Relaxed surfaces of Sc2CrO6 (I-42m)

Miller indices refer to the conventional cell with roughly a = 3.8 Å, c = 14.0 Å. A slab's termination, or an adsorbate's site, needn't be the most stable one. Unless it was free, the lattice is the bulk crystal's, which may come from another functional.

A (103) slab with H added as an adsorbate (6 Cr, 1 H, 36 O and 12 Sc atoms, net moment 1 μB), relaxed in r2SCAN with the first 16 atoms held:
55
Lattice="7.6828 0 0 -1.9207 9.0847 0 0 0 23.5202" pbc="T T F"
O 2.665 1.72 6.057
O 6.506 1.717 6.059
O 0.14 6.898 6.946
O 3.98 6.899 6.948
O 0.858 3.318 7.088
O 4.699 3.322 7.079
Cr 1.747 1.893 7.315
Cr 5.582 1.895 7.313
O 4.687 0.489 7.449
O 0.856 0.485 7.453
Sc 2.015 7.581 7.491
Sc 5.858 7.582 7.491
Sc 0.154 5.059 7.858
Sc 3.996 5.059 7.857
O 2.044 5.689 8.406
O 5.885 5.693 8.407
O 6.486 2.145 8.699
O 2.661 2.152 8.693
O 0.962 8.212 9.211
O 4.797 8.266 9.192
O 0.106 4.499 9.833
O 3.971 4.527 9.867
O 1.053 0.668 10.381
O 4.846 0.668 10.383
Sc 0.058 2.549 10.496
Sc 3.9 2.571 10.515
Sc 1.955 5.196 10.533
Sc 5.843 5.177 10.497
Cr 0.038 8.405 10.543
Cr 3.873 8.429 10.528
O -0.914 7.079 10.68
O 2.985 7.07 10.685
O 2.035 3.23 11.162
O 5.884 3.236 11.174
O 0.957 8.578 11.885
O 4.79 8.63 11.868
O 0.803 5.629 12.249
O 4.67 5.601 12.429
O 0.125 2.07 12.597
O 3.956 2.108 12.642
H 5.786 6.848 12.96
Sc 2.051 2.722 13.163
Sc 5.937 2.771 13.192
O -1.195 7.29 13.486
Sc 3.944 0.23 13.555
Sc 0.081 0.259 13.563
O 2.87 7.306 13.633
Cr -0.007 5.838 13.745
Cr 3.668 5.855 13.779
O -0.871 4.358 14.012
O 2.694 4.489 13.952
O 2.049 0.888 14.092
O 5.894 0.922 14.103
O 0.7 6.364 15.045
O 4.567 5.943 15.058

A (103) slab with H added as an adsorbate (6 Cr, 1 H, 36 O and 12 Sc atoms, net moment 1 μB), relaxed in r2SCAN with the first 16 atoms held:
55
Lattice="7.6828 0 0 -1.9207 9.0847 0 0 0 23.5202" pbc="T T F"
O 2.665 1.72 6.057
O 6.506 1.717 6.059
O 0.14 6.898 6.946
O 3.98 6.899 6.948
O 0.858 3.318 7.088
O 4.699 3.322 7.079
Cr 1.747 1.893 7.315
Cr 5.582 1.895 7.313
O 4.687 0.489 7.449
O 0.856 0.485 7.453
Sc 2.015 7.581 7.491
Sc 5.858 7.582 7.491
Sc 0.154 5.059 7.858
Sc 3.996 5.059 7.857
O 2.044 5.689 8.406
O 5.885 5.693 8.407
O 6.505 2.148 8.683
O 2.652 2.152 8.698
O 0.918 8.188 9.212
O 4.814 8.251 9.202
O 3.961 4.526 9.847
O 0.115 4.547 9.879
O 4.83 0.667 10.325
O 1.036 0.664 10.392
Sc 0.07 2.564 10.497
Sc 3.894 2.558 10.504
Sc 2.004 5.19 10.484
Sc 5.815 5.189 10.528
Cr 3.86 8.436 10.516
Cr 0.022 8.403 10.56
O 2.95 7.083 10.663
O -0.919 7.078 10.755
O 5.866 3.215 11.112
O 2.034 3.255 11.165
O 0.974 8.605 11.88
O 4.741 8.654 11.867
O 4.506 5.611 12.346
O 0.978 5.798 12.384
O 0.136 2.078 12.586
O 3.954 2.114 12.608
H 1.588 6.539 12.61
Sc 5.932 2.756 13.127
Sc 2.064 2.759 13.178
Sc 0.083 0.249 13.572
Sc 3.945 0.268 13.575
O 6.698 4.471 13.647
O -1.084 7.434 13.642
O 2.75 7.286 13.666
Cr 3.69 5.871 13.775
Cr -0.202 6.012 13.867
O 5.885 0.926 14.109
O 2.076 0.96 14.111
O 2.817 4.461 14.058
O 4.689 6.048 14.972
O 0.633 5.973 15.189

A (103) slab with H added as an adsorbate (6 Cr, 1 H, 36 O and 12 Sc atoms, net moment 1 μB), relaxed in r2SCAN with the first 16 atoms held:
55
Lattice="7.6828 0 0 -1.9207 9.0847 0 0 0 23.5202" pbc="T T F"
O 2.665 1.72 6.057
O 6.506 1.717 6.059
O 0.14 6.898 6.946
O 3.98 6.899 6.948
O 0.858 3.318 7.088
O 4.699 3.322 7.079
Cr 1.747 1.893 7.315
Cr 5.582 1.895 7.313
O 4.687 0.489 7.449
O 0.856 0.485 7.453
Sc 2.015 7.581 7.491
Sc 5.858 7.582 7.491
Sc 0.154 5.059 7.858
Sc 3.996 5.059 7.857
O 2.044 5.689 8.406
O 5.885 5.693 8.407
O 6.486 2.149 8.697
O 2.662 2.156 8.695
O 4.762 8.22 9.189
O 0.984 8.281 9.186
O 0.115 4.509 9.835
O 3.965 4.535 9.865
O 0.997 0.669 10.325
O 4.898 0.685 10.444
Sc 0.056 2.557 10.497
Sc 3.903 2.578 10.507
Sc 1.951 5.201 10.532
Sc 5.845 5.193 10.512
Cr 0.028 8.439 10.499
Cr 3.87 8.403 10.543
O -0.867 7.078 10.625
O 2.915 7.083 10.7
O 2.039 3.244 11.17
O 5.884 3.241 11.168
O 4.832 8.531 11.854
O 0.917 8.647 11.854
O 0.647 5.535 12.323
O 4.579 5.602 12.362
O 0.135 2.046 12.597
O 3.949 2.109 12.639
Sc 2.059 2.738 13.173
Sc 5.923 2.672 13.156
Sc 0.121 0.17 13.54
Sc 3.908 0.209 13.539
O -0.993 7.328 13.616
O 2.732 7.264 13.579
Cr -0.253 5.822 13.732
Cr 3.671 5.898 13.726
O 6.584 4.372 13.989
O 2.727 4.501 14.028
O 5.892 0.835 14.057
O 2.061 0.921 14.111
O 4.588 6.117 14.979
H 1.515 5.477 15.112
O 0.687 5.982 15.196

A (103) slab with H added as an adsorbate (6 Cr, 1 H, 36 O and 12 Sc atoms, net moment 1 μB), relaxed in r2SCAN with the first 16 atoms held:
55
Lattice="7.6828 0 0 -1.9207 9.0847 0 0 0 23.5202" pbc="T T F"
O 2.665 1.72 6.057
O 6.506 1.717 6.059
O 0.14 6.898 6.946
O 3.98 6.899 6.948
O 0.858 3.318 7.088
O 4.699 3.322 7.079
Cr 1.747 1.893 7.315
Cr 5.582 1.895 7.313
O 4.687 0.489 7.449
O 0.856 0.485 7.453
Sc 2.015 7.581 7.491
Sc 5.858 7.582 7.491
Sc 0.154 5.059 7.858
Sc 3.996 5.059 7.857
O 2.044 5.689 8.406
O 5.885 5.693 8.407
O 6.484 2.147 8.7
O 2.668 2.151 8.689
O 4.778 8.207 9.201
O 0.975 8.285 9.183
O 0.11 4.499 9.822
O 3.97 4.542 9.877
O 1.003 0.666 10.36
O 4.89 0.675 10.406
Sc 0.051 2.559 10.494
Sc 3.91 2.576 10.478
Sc 5.852 5.201 10.519
Cr 0.039 8.436 10.508
Cr 3.867 8.401 10.543
Sc 1.927 5.188 10.557
O -0.848 7.073 10.642
O 2.918 7.075 10.709
O 2.043 3.212 11.137
O 5.885 3.245 11.172
O 0.95 8.627 11.851
O 4.811 8.569 11.863
O 0.633 5.379 12.327
O 4.652 5.672 12.382
O 0.121 2.087 12.617
O 3.963 2.095 12.61
Sc 5.912 2.668 13.144
Sc 2.062 2.751 13.141
Sc 0.125 0.187 13.547
Sc 3.911 0.223 13.533
O 2.749 7.263 13.594
O -0.97 7.397 13.614
Cr 3.699 5.906 13.724
Cr -0.103 5.944 13.799
O 2.852 4.466 13.919
O 2.07 0.944 14.094
O 5.882 0.862 14.067
O 6.51 4.391 14.175
H 5.848 4.779 14.785
O 4.62 6.07 15.013
O 0.779 5.962 15.094

A (103) slab (6 Cr, 36 O and 12 Sc atoms), relaxed in r2SCAN with the first 16 atoms held:
54
Lattice="7.6828 0 0 -1.9207 9.0847 0 0 0 23.5202" pbc="T T F"
O 2.665 1.72 6.057
O 6.506 1.717 6.059
O 0.14 6.898 6.946
O 3.98 6.899 6.948
O 0.858 3.318 7.088
O 4.699 3.322 7.079
Cr 1.747 1.893 7.315
Cr 5.582 1.895 7.313
O 4.687 0.489 7.449
O 0.856 0.485 7.453
Sc 2.015 7.581 7.491
Sc 5.858 7.582 7.491
Sc 0.154 5.059 7.858
Sc 3.996 5.059 7.857
O 2.044 5.689 8.406
O 5.885 5.693 8.407
O 2.659 2.154 8.694
O 6.49 2.156 8.695
O 0.95 8.251 9.183
O 4.794 8.26 9.181
O 0.117 4.527 9.856
O 3.961 4.526 9.854
O 1.025 0.682 10.377
O 4.861 0.679 10.376
Sc 0.056 2.569 10.505
Sc 3.899 2.569 10.505
Sc 1.979 5.199 10.521
Sc 5.82 5.199 10.521
Cr 0.026 8.425 10.516
Cr 3.868 8.427 10.514
O -0.903 7.087 10.655
O 2.944 7.086 10.65
O 2.038 3.242 11.169
O 5.879 3.241 11.17
O 0.95 8.593 11.849
O 4.791 8.598 11.848
O 0.73 5.612 12.334
O 4.569 5.611 12.333
O 0.122 2.077 12.619
O 3.963 2.075 12.619
Sc 2.073 2.709 13.168
Sc 5.913 2.708 13.169
Sc 0.095 0.186 13.538
Sc 3.936 0.186 13.538
O -1.074 7.282 13.575
O 2.767 7.28 13.577
Cr -0.182 5.874 13.714
Cr 3.66 5.873 13.715
O 2.775 4.447 13.946
O 6.613 4.449 13.941
O 2.057 0.869 14.081
O 5.899 0.87 14.081
O 0.736 6.046 14.972
O 4.582 6.049 14.971
